Relaxed structures: P42/mnm TaO2(100) on Fd-3m Ge(100)

6 cells of TaO2(100) on 5 of Ge(100), with [01-1] along [001]; the film is strained by −0.9% and −4.6% in the plane and +3.1% along its normal. The learned potential PET-MAD placed the film on the substrate, for up to three pairs of terminations. DFT then relaxed up to 6 Å on each side of the interface, with the rest of the substrate held and the rest of the film rigid, and the same atoms of each slab alone.

The interface (80 Ge, 10 H, 60 O and 30 Ta atoms), relaxed in r2SCAN+rVV10:
180
Lattice="4.0008 4.0008 0 -12.0024 8.0016 0 0 0 50.4" pbc="T T F"
H -2.807 2.016 7.324
H -1.188 2.007 7.33
H 1.194 2.016 7.324
H -6.807 6.016 7.324
H -5.189 6.008 7.33
H -2.807 6.016 7.324
H -1.188 6.008 7.33
H -9.19 10.009 7.33
H -6.807 10.017 7.324
H -5.189 10.009 7.33
Ge 0.005 2.009 8.269
Ge -7.996 6.01 8.269
Ge -3.996 6.01 8.269
Ge 0.005 6.01 8.269
Ge -7.996 10.011 8.269
Ge 0.003 0.008 9.646
Ge -3.997 4.009 9.646
Ge 0.003 4.009 9.646
Ge -7.998 8.01 9.646
Ge -3.997 8.01 9.646
Ge -5.998 4.005 11.055
Ge -1.997 4.005 11.055
Ge 2.004 4.005 11.055
Ge -9.999 8.006 11.055
Ge -5.998 8.006 11.055
Ge -1.999 2.005 12.476
Ge 2.001 2.005 12.476
Ge -6 6.005 12.476
Ge -1.999 6.005 12.476
Ge -6 10.006 12.476
Ge 0 2 13.893
Ge -8.002 6.001 13.893
Ge -4.001 6.001 13.893
Ge 0 6.001 13.893
Ge -8.002 10.002 13.893
Ge 0 0 15.307
Ge -4.001 4.001 15.307
Ge 0 4.001 15.307
Ge -8.002 8.002 15.307
Ge -4.001 8.002 15.307
Ge -6.001 4.001 16.722
Ge -2 4.001 16.722
Ge 2 4.001 16.722
Ge -10.002 8.002 16.722
Ge -6.001 8.002 16.722
Ge -2 2 18.136
Ge 2 2 18.136
Ge -6.001 6.001 18.136
Ge -2 6.001 18.136
Ge -6.001 10.002 18.136
Ge 0 2 19.551
Ge -8.002 6.001 19.551
Ge -4.001 6.001 19.551
Ge 0 6.001 19.551
Ge -8.002 10.002 19.551
Ge 0 0 20.965
Ge -4.001 4.001 20.965
Ge 0 4.001 20.965
Ge -8.002 8.002 20.965
Ge -4.001 8.002 20.965
Ge -6.001 4.001 22.38
Ge -2 4.001 22.38
Ge 2 4.001 22.38
Ge -10.002 8.002 22.38
Ge -6.001 8.002 22.38
Ge -2 2 23.794
Ge 2 2 23.794
Ge -6.001 6.001 23.794
Ge -2 6.001 23.794
Ge -6.001 10.002 23.794
Ge -8.013 9.878 25.144
Ge -0.012 2.064 25.183
Ge -7.993 5.945 25.236
Ge 0.014 6.119 25.211
Ge -4.001 6.005 25.265
Ge -8.065 11.935 26.365
Ge 0.046 4.136 26.575
Ge -7.947 7.926 26.656
Ge -4.035 7.97 26.733
Ge -3.931 4.055 26.786
Ge -10.126 7.829 27.764
Ge 2.086 4.083 27.924
Ge -6.006 4.026 28.148
Ge -1.806 4.08 28.174
Ge -6.024 8.016 28.249
Ge 1.269 1.918 28.824
Ge -1.164 1.996 29.34
Ge -6.928 10.113 29.351
Ge -6.297 5.933 29.676
Ge -1.754 6.124 29.777
O -10.05 9.55 30.572
O -4.689 5.473 30.684
O -0.075 6.575 30.674
O -9.582 6.72 30.652
O -4.641 8.141 30.709
O 1.045 3.997 30.911
Ta -2.527 1.761 31.643
Ta -3.208 4.273 31.669
Ta -8.29 5.723 31.726
Ta -3.721 6.804 31.776
Ta -9.099 8.316 31.86
Ta 2.22 2.912 31.956
O 3.026 4.635 32.6
O -7.475 7.348 32.621
O -2.926 8.515 32.65
O -8.108 9.977 32.569
O -1.664 3.267 32.682
O -2.338 5.813 32.841
O -4.341 3.904 33.216
O 1.028 2.529 33.348
O 0.368 5.229 33.293
O -4.952 6.537 33.267
O -10.274 7.938 33.254
O -5.498 9.28 33.259
Ta 0.188 0.898 34.297
Ta -0.47 3.626 34.273
Ta -5.773 4.941 34.278
Ta -1.084 6.272 34.278
Ta -6.372 7.656 34.28
Ta -7.042 10.25 34.277
O -1.255 1.949 35.244
O -7.23 6.011 35.234
O -7.893 8.651 35.241
O -8.588 11.263 35.232
O -1.877 4.653 35.297
O -2.559 7.333 35.274
O -3.891 2.649 35.825
O 0.76 3.961 35.811
O -4.551 5.311 35.787
O -9.885 6.66 35.806
O -5.217 7.993 35.82
O -10.59 9.293 35.803
Ta 2.238 2.939 36.812
Ta -3.096 4.272 36.812
Ta 1.571 5.606 36.812
Ta -3.763 6.939 36.812
Ta -9.098 8.273 36.812
Ta -4.43 9.607 36.812
O -1.643 3.225 37.844
O 3.024 4.559 37.844
O -2.31 5.893 37.844
O -7.645 7.226 37.844
O -2.977 8.56 37.844
O -8.311 9.894 37.844
O 1.06 2.557 38.389
O -4.275 3.891 38.389
O 0.393 5.225 38.389
O -4.941 6.558 38.389
O -10.276 7.892 38.389
O -5.608 9.225 38.389
Ta 0.226 0.927 39.341
Ta -0.441 3.595 39.341
Ta -5.775 4.928 39.341
Ta -1.107 6.262 39.341
Ta -6.442 7.595 39.341
Ta -7.109 10.262 39.341
O -1.303 1.956 40.339
O -1.97 4.623 40.339
O -7.304 5.957 40.339
O -2.637 7.29 40.339
O -7.971 8.624 40.339
O -8.638 11.291 40.339
O 1.209 1.235 41.107
O 0.542 3.902 41.107
O -4.792 5.236 41.107
O -0.125 6.569 41.107
O -5.459 7.903 41.107
O -6.126 10.57 41.107
Ta 2.176 2.906 41.764
Ta -3.159 4.239 41.764
Ta 1.509 5.573 41.764
Ta -3.825 6.907 41.764
Ta -9.16 8.24 41.764
Ta -4.492 9.574 41.764
O -2.388 3.009 43.053
O 2.279 4.343 43.053
O -3.055 5.676 43.053
O -8.39 7.01 43.053
O -3.722 8.343 43.053
O -9.056 9.677 43.053

The strained slab of P42/mnm TaO2(100) alone (60 O and 30 Ta atoms), relaxed in r2SCAN+rVV10:
90
Lattice="4.0008 4.0008 0 -12.0024 8.0016 0 0 0 25.6" pbc="T T F"
O 1.707 4.117 6.477
O -4.092 8.37 6.47
O -9.868 9.528 6.564
O -3.361 2.747 6.774
O -4.057 5.444 6.785
O -9.428 6.737 6.864
Ta 1.729 5.459 7.785
Ta -3.643 7.074 7.802
Ta -9.067 8.358 7.789
Ta -3.144 4.23 7.881
Ta 2.259 2.926 8.004
Ta -8.293 5.598 7.961
O -1.495 3.25 8.518
O -2.137 5.887 8.525
O -7.404 7.363 8.466
O -0.703 0.602 8.622
O -6.64 4.555 8.629
O -8.06 9.94 8.595
O 0.456 5.194 9.189
O -4.841 6.589 9.239
O 1.014 2.528 9.329
O -10.167 7.947 9.292
O -4.221 3.873 9.354
O -5.528 9.232 9.357
Ta -0.443 3.672 10.301
Ta -5.723 5.024 10.336
Ta -1.051 6.186 10.294
Ta -6.377 7.519 10.271
Ta -7.047 10.311 10.315
Ta 0.295 0.838 10.363
O -1.223 1.952 11.216
O -1.961 4.623 11.237
O -2.531 7.298 11.232
O -7.869 8.621 11.222
O -8.61 11.244 11.238
O -7.262 5.966 11.278
O -3.881 2.609 11.825
O 0.78 3.958 11.813
O -5.211 7.968 11.818
O -4.54 5.283 11.864
O -9.893 6.628 11.858
O -10.557 9.3 11.854
Ta 2.269 2.924 12.827
Ta -3.066 4.258 12.827
Ta 1.602 5.591 12.827
Ta -3.732 6.925 12.827
Ta -9.067 8.258 12.827
Ta -4.399 9.592 12.827
O -1.612 3.211 13.859
O 3.055 4.544 13.859
O -2.279 5.878 13.859
O -7.614 7.212 13.859
O -2.946 8.545 13.859
O -8.28 9.879 13.859
O 1.091 2.543 14.404
O -4.244 3.876 14.404
O 0.424 5.21 14.404
O -4.911 6.543 14.404
O -10.245 7.877 14.404
O -5.577 9.211 14.404
Ta 0.257 0.913 15.356
Ta -0.41 3.58 15.356
Ta -5.744 4.913 15.356
Ta -1.077 6.247 15.356
Ta -6.411 7.581 15.356
Ta -7.078 10.248 15.356
O -1.272 1.941 16.353
O -1.939 4.609 16.353
O -7.273 5.942 16.353
O -2.606 7.276 16.353
O -7.94 8.609 16.353
O -8.607 11.277 16.353
O 0.573 3.888 17.121
O -4.761 5.221 17.121
O -0.094 6.555 17.121
O -5.428 7.888 17.121
O -10.763 9.222 17.121
O -6.095 10.556 17.121
Ta 2.207 2.891 17.779
Ta -3.128 4.225 17.779
Ta 1.54 5.558 17.779
Ta -3.794 6.892 17.779
Ta -9.129 8.226 17.779
Ta -4.461 9.559 17.779
O -2.358 2.994 19.068
O 2.31 4.328 19.068
O -3.024 5.662 19.068
O -8.359 6.995 19.068
O -3.691 8.329 19.068
O -9.026 9.662 19.068
